Relaxed structures from a DFT study of the etch step *IrO2 + *O → IrO3(g) (the Ir is an adatom, and takes O from the terrace) on Ir(111) with 3.9 O per nm² on its terrace

They can include metastable forms and reference structures, such as a clean host or a free molecule. Learned potentials proposed many of the starting structures, and made any amorphous part.

A slab (Ir65O6), relaxed in r2SCAN+rVV10 with the first 32 atoms held:
71
Lattice="10.8437 0 0 -5.4218 9.3909 0 0 0 22.5" pbc="T T F"
Ir 0 1.565 6
Ir 2.711 1.565 6
Ir 5.422 1.565 6
Ir 8.133 1.565 6
Ir -1.355 3.913 6
Ir 1.355 3.913 6
Ir 4.066 3.913 6
Ir 6.777 3.913 6
Ir -2.711 6.261 6
Ir 0 6.261 6
Ir 2.711 6.261 6
Ir 5.422 6.261 6
Ir -4.066 8.608 6
Ir -1.355 8.608 6
Ir 1.355 8.608 6
Ir 4.066 8.608 6
Ir 1.355 0.783 8.213
Ir 4.066 0.783 8.213
Ir 6.777 0.783 8.213
Ir 9.488 0.783 8.213
Ir 0 3.13 8.213
Ir 2.711 3.13 8.213
Ir 5.422 3.13 8.213
Ir 8.133 3.13 8.213
Ir -1.356 5.478 8.213
Ir 1.355 5.478 8.213
Ir 4.066 5.478 8.213
Ir 6.777 5.478 8.213
Ir -2.711 7.826 8.213
Ir 0 7.826 8.213
Ir 2.711 7.826 8.213
Ir 5.422 7.826 8.213
Ir 5.428 -0.001 10.37
Ir 8.13 0.005 10.402
Ir 10.838 0 10.375
Ir -1.356 2.348 10.375
Ir 1.369 2.344 10.406
Ir 6.76 2.338 10.402
Ir 4.069 2.352 10.379
Ir -0.002 4.697 10.412
Ir 2.714 4.7 10.393
Ir 5.417 4.697 10.415
Ir 8.131 4.692 10.376
Ir 1.369 7.037 10.404
Ir 4.053 7.036 10.401
Ir 6.776 7.036 10.371
Ir -1.354 7.055 10.398
Ir -2.714 9.385 10.412
Ir 2.676 1.549 12.602
Ir 8.126 1.506 12.633
Ir 0.029 1.573 12.559
Ir 5.397 1.569 12.626
Ir -1.328 3.939 12.633
Ir 1.284 3.882 12.608
Ir 4.122 3.932 12.611
Ir 6.733 3.927 12.625
Ir -0.03 6.204 12.61
Ir 5.455 6.222 12.624
Ir -2.715 6.256 12.566
Ir 2.709 6.269 12.634
Ir -4.091 8.596 12.615
Ir 1.43 8.638 12.638
Ir 4.027 8.652 12.636
Ir -1.435 8.583 12.697
O 4.039 0.832 13.929
O 8.133 3.123 13.864
O 0.067 7.792 13.856
O 5.389 7.816 13.892
O 2.736 6.082 14.636
Ir 2.695 4.255 14.665
O 2.664 3.083 15.885

A slab (Ir65O6), relaxed in r2SCAN+rVV10 with the first 32 atoms held:
71
Lattice="10.8437 0 0 -5.4218 9.3909 0 0 0 22.5" pbc="T T F"
Ir 0 1.565 6
Ir 2.711 1.565 6
Ir 5.422 1.565 6
Ir 8.133 1.565 6
Ir -1.355 3.913 6
Ir 1.355 3.913 6
Ir 4.066 3.913 6
Ir 6.777 3.913 6
Ir -2.711 6.261 6
Ir 0 6.261 6
Ir 2.711 6.261 6
Ir 5.422 6.261 6
Ir -4.066 8.608 6
Ir -1.355 8.608 6
Ir 1.355 8.608 6
Ir 4.066 8.608 6
Ir 1.355 0.783 8.213
Ir 4.066 0.783 8.213
Ir 6.777 0.783 8.213
Ir 9.488 0.783 8.213
Ir 0 3.13 8.213
Ir 2.711 3.13 8.213
Ir 5.422 3.13 8.213
Ir 8.133 3.13 8.213
Ir -1.356 5.478 8.213
Ir 1.355 5.478 8.213
Ir 4.066 5.478 8.213
Ir 6.777 5.478 8.213
Ir -2.711 7.826 8.213
Ir 0 7.826 8.213
Ir 2.711 7.826 8.213
Ir 5.422 7.826 8.213
Ir 0 0 10.372
Ir 2.693 0.002 10.396
Ir 8.141 0.008 10.402
Ir 1.372 2.344 10.402
Ir -1.352 2.35 10.371
Ir 4.068 2.353 10.38
Ir 6.763 2.355 10.415
Ir -2.707 4.694 10.372
Ir -0.003 4.681 10.41
Ir 2.716 4.696 10.393
Ir 5.425 4.696 10.443
Ir -1.368 7.048 10.403
Ir 1.367 7.033 10.407
Ir 4.067 7.027 10.424
Ir 6.776 7.039 10.366
Ir -0.001 9.386 10.371
Ir -0.046 6.272 12.544
Ir 1.389 8.613 12.545
Ir 2.682 1.533 12.613
Ir 5.401 1.546 12.617
Ir 8.137 1.507 12.617
Ir 0.037 1.583 12.557
Ir -1.31 3.903 12.636
Ir 1.298 3.897 12.616
Ir 4.073 3.907 12.614
Ir -2.655 6.301 12.644
Ir 2.672 6.29 12.647
Ir -4.094 8.63 12.626
Ir -1.367 8.559 12.625
Ir 4.027 8.664 12.623
Ir 6.741 3.844 12.694
Ir 5.393 6.261 12.668
O 4.065 0.743 13.911
O 8.192 3.067 13.903
O 6.843 5.495 13.886
O 5.377 7.889 13.909
Ir 2.689 4.268 14.684
O 2.708 6.092 14.66
O 2.681 3.1 15.908

A slab (Ir65O6), relaxed in r2SCAN+rVV10 with the first 32 atoms held:
71
Lattice="10.8437 0 0 -5.4218 9.3909 0 0 0 22.5" pbc="T T F"
Ir 0 1.565 6
Ir 2.711 1.565 6
Ir 5.422 1.565 6
Ir 8.133 1.565 6
Ir -1.355 3.913 6
Ir 1.355 3.913 6
Ir 4.066 3.913 6
Ir 6.777 3.913 6
Ir -2.711 6.261 6
Ir 0 6.261 6
Ir 2.711 6.261 6
Ir 5.422 6.261 6
Ir -4.066 8.608 6
Ir -1.355 8.608 6
Ir 1.355 8.608 6
Ir 4.066 8.608 6
Ir 1.355 0.783 8.213
Ir 4.066 0.783 8.213
Ir 6.777 0.783 8.213
Ir 9.488 0.783 8.213
Ir 0 3.13 8.213
Ir 2.711 3.13 8.213
Ir 5.422 3.13 8.213
Ir 8.133 3.13 8.213
Ir -1.356 5.478 8.213
Ir 1.355 5.478 8.213
Ir 4.066 5.478 8.213
Ir 6.777 5.478 8.213
Ir -2.711 7.826 8.213
Ir 0 7.826 8.213
Ir 2.711 7.826 8.213
Ir 5.422 7.826 8.213
Ir 2.709 0.007 10.373
Ir 8.13 0.015 10.396
Ir 1.37 2.344 10.4
Ir -1.356 2.366 10.398
Ir 4.067 2.352 10.38
Ir 6.762 2.353 10.415
Ir 0.001 4.679 10.416
Ir 2.713 4.691 10.391
Ir 5.42 4.679 10.419
Ir 8.135 4.69 10.366
Ir -4.055 7.032 10.395
Ir 1.355 7.027 10.425
Ir 4.062 7.026 10.421
Ir -1.366 7.05 10.407
Ir -5.421 9.39 10.377
Ir -0.003 9.388 10.372
Ir 4.072 8.634 12.549
Ir 0.037 1.54 12.557
Ir 2.681 1.538 12.628
Ir 5.402 1.549 12.62
Ir 8.127 1.514 12.605
Ir 1.348 3.873 12.604
Ir 4.07 3.918 12.612
Ir -0.005 6.298 12.578
Ir 2.709 6.318 12.645
Ir 5.42 6.294 12.579
Ir -4.109 8.622 12.562
Ir -1.351 8.626 12.614
Ir 1.388 8.609 12.551
Ir -1.307 3.875 12.707
Ir 6.71 3.855 12.712
Ir -2.705 6.346 12.711
O 4.057 0.77 13.932
O 8.133 3.03 13.928
O -1.275 5.529 13.939
O 6.712 5.518 13.919
Ir 2.701 4.305 14.689
O 2.729 6.121 14.67
O 2.679 3.132 15.908

A slab (Ir65O6, net moment 0.6 μB), relaxed in r2SCAN+rVV10 with the first 32 atoms held:
71
Lattice="10.8437 0 0 -5.4218 9.3909 0 0 0 22.5" pbc="T T F"
Ir 0 1.565 6
Ir 2.711 1.565 6
Ir 5.422 1.565 6
Ir 8.133 1.565 6
Ir -1.355 3.913 6
Ir 1.355 3.913 6
Ir 4.066 3.913 6
Ir 6.777 3.913 6
Ir -2.711 6.261 6
Ir 0 6.261 6
Ir 2.711 6.261 6
Ir 5.422 6.261 6
Ir -4.066 8.608 6
Ir -1.355 8.608 6
Ir 1.355 8.608 6
Ir 4.066 8.608 6
Ir 1.355 0.783 8.213
Ir 4.066 0.783 8.213
Ir 6.777 0.783 8.213
Ir 9.488 0.783 8.213
Ir 0 3.13 8.213
Ir 2.711 3.13 8.213
Ir 5.422 3.13 8.213
Ir 8.133 3.13 8.213
Ir -1.356 5.478 8.213
Ir 1.355 5.478 8.213
Ir 4.066 5.478 8.213
Ir 6.777 5.478 8.213
Ir -2.711 7.826 8.213
Ir 0 7.826 8.213
Ir 2.711 7.826 8.213
Ir 5.422 7.826 8.213
Ir 5.428 0 10.37
Ir 8.13 0.005 10.402
Ir 10.838 0 10.376
Ir -1.356 2.348 10.375
Ir 1.369 2.345 10.406
Ir 6.76 2.339 10.402
Ir 4.07 2.353 10.38
Ir -0.003 4.698 10.411
Ir 2.714 4.701 10.393
Ir 5.419 4.698 10.413
Ir 8.131 4.691 10.376
Ir 1.369 7.037 10.404
Ir 4.053 7.036 10.401
Ir 6.776 7.036 10.371
Ir -1.354 7.056 10.398
Ir -2.714 9.385 10.414
Ir 8.126 1.505 12.633
Ir 0.029 1.573 12.558
Ir 2.676 1.55 12.605
Ir 5.397 1.57 12.625
Ir -1.327 3.939 12.633
Ir 1.289 3.881 12.605
Ir 4.118 3.931 12.607
Ir 6.732 3.928 12.625
Ir -0.031 6.203 12.61
Ir 5.455 6.221 12.624
Ir -2.715 6.256 12.566
Ir 2.709 6.271 12.632
Ir -4.092 8.595 12.615
Ir 1.43 8.639 12.639
Ir 4.027 8.653 12.637
Ir -1.434 8.582 12.697
O 4.04 0.832 13.929
O 8.133 3.122 13.862
O 0.068 7.792 13.854
O 5.388 7.815 13.892
O 2.732 6.102 14.647
Ir 2.695 4.276 14.665
O 2.668 3.119 15.903

A slab (Ir64O3), relaxed in r2SCAN+rVV10 with the first 32 atoms held:
67
Lattice="10.8437 0 0 -5.4218 9.3909 0 0 0 22.5" pbc="T T F"
Ir 0 1.565 6
Ir 2.711 1.565 6
Ir 5.422 1.565 6
Ir 8.133 1.565 6
Ir -1.355 3.913 6
Ir 1.355 3.913 6
Ir 4.066 3.913 6
Ir 6.777 3.913 6
Ir -2.711 6.261 6
Ir 0 6.261 6
Ir 2.711 6.261 6
Ir 5.422 6.261 6
Ir -4.066 8.608 6
Ir -1.355 8.608 6
Ir 1.355 8.608 6
Ir 4.066 8.608 6
Ir 1.355 0.783 8.213
Ir 4.066 0.783 8.213
Ir 6.777 0.783 8.213
Ir 9.488 0.783 8.213
Ir 0 3.13 8.213
Ir 2.711 3.13 8.213
Ir 5.422 3.13 8.213
Ir 8.133 3.13 8.213
Ir -1.356 5.478 8.213
Ir 1.355 5.478 8.213
Ir 4.066 5.478 8.213
Ir 6.777 5.478 8.213
Ir -2.711 7.826 8.213
Ir 0 7.826 8.213
Ir 2.711 7.826 8.213
Ir 5.422 7.826 8.213
Ir 5.423 0.001 10.383
Ir 8.13 0.001 10.406
Ir 10.84 0.001 10.384
Ir 1.349 2.345 10.383
Ir 4.072 2.344 10.384
Ir 6.777 2.347 10.383
Ir 9.488 2.346 10.384
Ir -2.712 4.697 10.385
Ir -0.016 4.705 10.407
Ir 2.71 4.702 10.383
Ir 5.433 4.704 10.406
Ir -4.066 7.043 10.385
Ir -1.358 7.043 10.385
Ir 1.357 7.044 10.384
Ir 4.064 7.046 10.384
Ir -2.713 9.377 10.406
Ir 8.135 1.5 12.641
Ir 0.043 1.586 12.564
Ir 2.712 1.557 12.555
Ir 5.386 1.586 12.563
Ir -1.305 3.943 12.64
Ir 1.351 3.915 12.555
Ir 4.074 3.915 12.555
Ir 6.733 3.943 12.636
Ir -0.001 6.202 12.64
Ir 2.714 6.213 12.563
Ir 5.427 6.199 12.639
Ir -2.708 6.259 12.567
Ir -4.011 8.634 12.64
Ir -1.403 8.632 12.636
Ir 1.413 8.639 12.641
Ir 4.013 8.639 12.637
O 8.135 3.115 13.856
O 0.015 7.832 13.856
O 5.413 7.831 13.852

A slab (Ir65O6), relaxed in r2SCAN+rVV10 with the first 32 atoms held:
71
Lattice="10.8437 0 0 -5.4218 9.3909 0 0 0 22.5" pbc="T T F"
Ir 0 1.565 6
Ir 2.711 1.565 6
Ir 5.422 1.565 6
Ir 8.133 1.565 6
Ir -1.355 3.913 6
Ir 1.355 3.913 6
Ir 4.066 3.913 6
Ir 6.777 3.913 6
Ir -2.711 6.261 6
Ir 0 6.261 6
Ir 2.711 6.261 6
Ir 5.422 6.261 6
Ir -4.066 8.608 6
Ir -1.355 8.608 6
Ir 1.355 8.608 6
Ir 4.066 8.608 6
Ir 1.355 0.783 8.213
Ir 4.066 0.783 8.213
Ir 6.777 0.783 8.213
Ir 9.488 0.783 8.213
Ir 0 3.13 8.213
Ir 2.711 3.13 8.213
Ir 5.422 3.13 8.213
Ir 8.133 3.13 8.213
Ir -1.356 5.478 8.213
Ir 1.355 5.478 8.213
Ir 4.066 5.478 8.213
Ir 6.777 5.478 8.213
Ir -2.711 7.826 8.213
Ir 0 7.826 8.213
Ir 2.711 7.826 8.213
Ir 5.422 7.826 8.213
Ir 2.709 0.027 10.408
Ir 8.132 -0.001 10.366
Ir 9.474 2.34 10.392
Ir 1.371 2.358 10.436
Ir 6.771 2.365 10.392
Ir 0.021 4.681 10.408
Ir 5.401 4.683 10.397
Ir 8.131 4.696 10.357
Ir -1.372 7.036 10.383
Ir 4.077 7.028 10.392
Ir 6.776 7.043 10.358
Ir 1.356 7.056 10.397
Ir 0.012 9.387 10.397
Ir 5.407 9.385 10.393
Ir 4.058 2.348 10.457
Ir 2.707 4.689 10.458
Ir -0.055 1.533 12.55
Ir -4.097 8.625 12.549
Ir 2.725 1.454 12.646
Ir 5.446 1.565 12.586
Ir 8.15 1.613 12.632
Ir -1.353 3.876 12.551
Ir 4.129 3.948 12.633
Ir 6.816 3.94 12.596
Ir 1.268 3.98 12.645
Ir -2.689 6.272 12.631
Ir -0.07 6.266 12.551
Ir 2.724 6.281 12.588
Ir 5.465 6.279 12.595
Ir -1.382 8.544 12.55
Ir 4.115 8.599 12.631
Ir 1.32 8.587 12.714
O 6.78 0.858 13.93
O 6.802 5.492 13.923
O 2.777 7.789 13.931
O 2.697 1.315 14.715
O 1.137 4.016 14.714
O 4.244 4.015 14.701
Ir 2.692 3.113 14.827

A slab (Ir65O6), relaxed in r2SCAN+rVV10 with the first 32 atoms held:
71
Lattice="10.8437 0 0 -5.4218 9.3909 0 0 0 22.5" pbc="T T F"
Ir 0 1.565 6
Ir 2.711 1.565 6
Ir 5.422 1.565 6
Ir 8.133 1.565 6
Ir -1.355 3.913 6
Ir 1.355 3.913 6
Ir 4.066 3.913 6
Ir 6.777 3.913 6
Ir -2.711 6.261 6
Ir 0 6.261 6
Ir 2.711 6.261 6
Ir 5.422 6.261 6
Ir -4.066 8.608 6
Ir -1.355 8.608 6
Ir 1.355 8.608 6
Ir 4.066 8.608 6
Ir 1.355 0.783 8.213
Ir 4.066 0.783 8.213
Ir 6.777 0.783 8.213
Ir 9.488 0.783 8.213
Ir 0 3.13 8.213
Ir 2.711 3.13 8.213
Ir 5.422 3.13 8.213
Ir 8.133 3.13 8.213
Ir -1.356 5.478 8.213
Ir 1.355 5.478 8.213
Ir 4.066 5.478 8.213
Ir 6.777 5.478 8.213
Ir -2.711 7.826 8.213
Ir 0 7.826 8.213
Ir 2.711 7.826 8.213
Ir 5.422 7.826 8.213
Ir 2.712 0.018 10.405
Ir 8.133 -0.001 10.35
Ir 6.776 2.339 10.385
Ir -1.36 2.358 10.401
Ir 1.372 2.356 10.425
Ir 4.05 2.356 10.421
Ir -2.712 4.714 10.384
Ir 0.016 4.687 10.406
Ir 2.711 4.679 10.424
Ir 5.407 4.687 10.411
Ir -4.052 7.036 10.386
Ir -1.352 7.046 10.356
Ir 1.344 7.038 10.404
Ir 4.057 7.046 10.386
Ir -5.417 9.387 10.402
Ir -0.01 9.386 10.403
Ir -0.009 1.559 12.543
Ir 5.424 1.555 12.548
Ir 2.704 6.267 12.547
Ir 2.704 1.498 12.637
Ir 8.139 1.596 12.627
Ir -1.396 3.866 12.608
Ir 1.296 3.937 12.634
Ir 6.774 3.879 12.551
Ir 0.042 6.296 12.625
Ir 5.396 6.274 12.55
Ir -4.129 8.594 12.606
Ir -1.3 8.626 12.625
Ir 1.324 8.591 12.618
Ir 4.097 8.598 12.627
Ir 4.158 3.965 12.653
Ir -2.758 6.229 12.689
O -1.293 5.433 13.888
O -2.717 7.9 13.883
O 2.694 9.382 13.884
O 2.715 1.339 14.711
O 1.165 4.024 14.71
O 4.275 4.032 14.739
Ir 2.721 3.132 14.839

A slab (Ir65O6), relaxed in r2SCAN+rVV10 with the first 32 atoms held:
71
Lattice="10.8437 0 0 -5.4218 9.3909 0 0 0 22.5" pbc="T T F"
Ir 0 1.565 6
Ir 2.711 1.565 6
Ir 5.422 1.565 6
Ir 8.133 1.565 6
Ir -1.355 3.913 6
Ir 1.355 3.913 6
Ir 4.066 3.913 6
Ir 6.777 3.913 6
Ir -2.711 6.261 6
Ir 0 6.261 6
Ir 2.711 6.261 6
Ir 5.422 6.261 6
Ir -4.066 8.608 6
Ir -1.355 8.608 6
Ir 1.355 8.608 6
Ir 4.066 8.608 6
Ir 1.355 0.783 8.213
Ir 4.066 0.783 8.213
Ir 6.777 0.783 8.213
Ir 9.488 0.783 8.213
Ir 0 3.13 8.213
Ir 2.711 3.13 8.213
Ir 5.422 3.13 8.213
Ir 8.133 3.13 8.213
Ir -1.356 5.478 8.213
Ir 1.355 5.478 8.213
Ir 4.066 5.478 8.213
Ir 6.777 5.478 8.213
Ir -2.711 7.826 8.213
Ir 0 7.826 8.213
Ir 2.711 7.826 8.213
Ir 5.422 7.826 8.213
Ir 0.003 0.003 10.343
Ir 2.703 0.024 10.42
Ir 5.418 0.004 10.371
Ir 4.056 2.348 10.449
Ir 9.482 2.329 10.407
Ir 6.774 2.363 10.386
Ir -2.709 4.694 10.359
Ir 0.02 4.683 10.409
Ir 2.707 4.676 10.441
Ir 5.399 4.689 10.392
Ir -1.373 7.035 10.382
Ir 4.079 7.042 10.412
Ir -4.069 7.054 10.377
Ir 1.356 7.058 10.393
Ir 2.716 9.383 10.385
Ir 1.361 2.359 10.453
Ir -1.356 3.876 12.548
Ir -0.018 6.3 12.549
Ir 2.758 1.468 12.642
Ir -0.048 1.562 12.612
Ir 5.447 1.553 12.59
Ir 8.117 1.595 12.615
Ir 4.126 3.941 12.635
Ir 6.817 3.937 12.599
Ir -2.683 6.265 12.623
Ir 2.709 6.32 12.553
Ir 5.425 6.263 12.597
Ir -1.383 8.54 12.55
Ir -4.068 8.61 12.608
Ir 1.355 8.589 12.633
Ir 4.088 8.578 12.629
Ir 1.268 3.992 12.66
O 0.013 0.015 13.926
O 6.778 0.777 13.922
O 6.793 5.486 13.914
O 2.701 1.306 14.704
O 1.132 4.034 14.731
O 4.227 4.002 14.696
Ir 2.67 3.104 14.831
